Relaxed crystal structures

Mn3Pd7 (C2/m), relaxed in r2SCAN:
{"group": "C2/m", "cell": {"a": 14.063, "b": 3.942, "c": 5.506, "beta": 102.67}, "sites": [["Mn", "2a", 0, 0, 0], ["Mn", "4i", 0.1953, 0, 0.6118], ["Pd", "2c", 0, 0, 0.5], ["Pd", "4i", 0.2028, 0, 0.1145], ["Pd", "4i", 0.3949, 0, 0.685], ["Pd", "4i", 0.4023, 0, 0.188]]}

Mn3Pd5 (Cmmm), relaxed in r2SCAN:
{"group": "Cmmm", "cell": {"a": 7.445, "b": 7.979, "c": 4.006}, "sites": [["Mn", "2a", 0, 0, 0], ["Mn", "4j", 0, 0.2672, 0.5], ["Pd", "2b", 0.5, 0, 0], ["Pd", "4e", 0.25, 0.25, 0], ["Pd", "4h", 0.232, 0, 0.5]]}

Mn2Pd3 (I4/mmm), relaxed in r2SCAN:
{"group": "I4/mmm", "cell": {"a": 2.853, "c": 18.18}, "sites": [["Mn", "4e", 0, 0, 0.3997], ["Pd", "2a", 0, 0, 0], ["Pd", "4e", 0, 0, 0.1953]]}

Mn3Pd4 (I4/mmm), relaxed in r2SCAN:
{"group": "I4/mmm", "cell": {"a": 2.853, "c": 25.436}, "sites": [["Mn", "2a", 0, 0, 0], ["Mn", "4e", 0, 0, 0.1431], ["Pd", "4e", 0, 0, 0.4291], ["Pd", "4e", 0, 0, 0.2891]]}

MnPd5 (P-62m), relaxed in r2SCAN:
{"group": "P-62m", "cell": {"a": 4.802, "c": 4.506}, "sites": [["Mn", "1a", 0, 0, 0], ["Pd", "2c", "1/3", "2/3", 0], ["Pd", "3g", 0.3335, 0, 0.5]]}
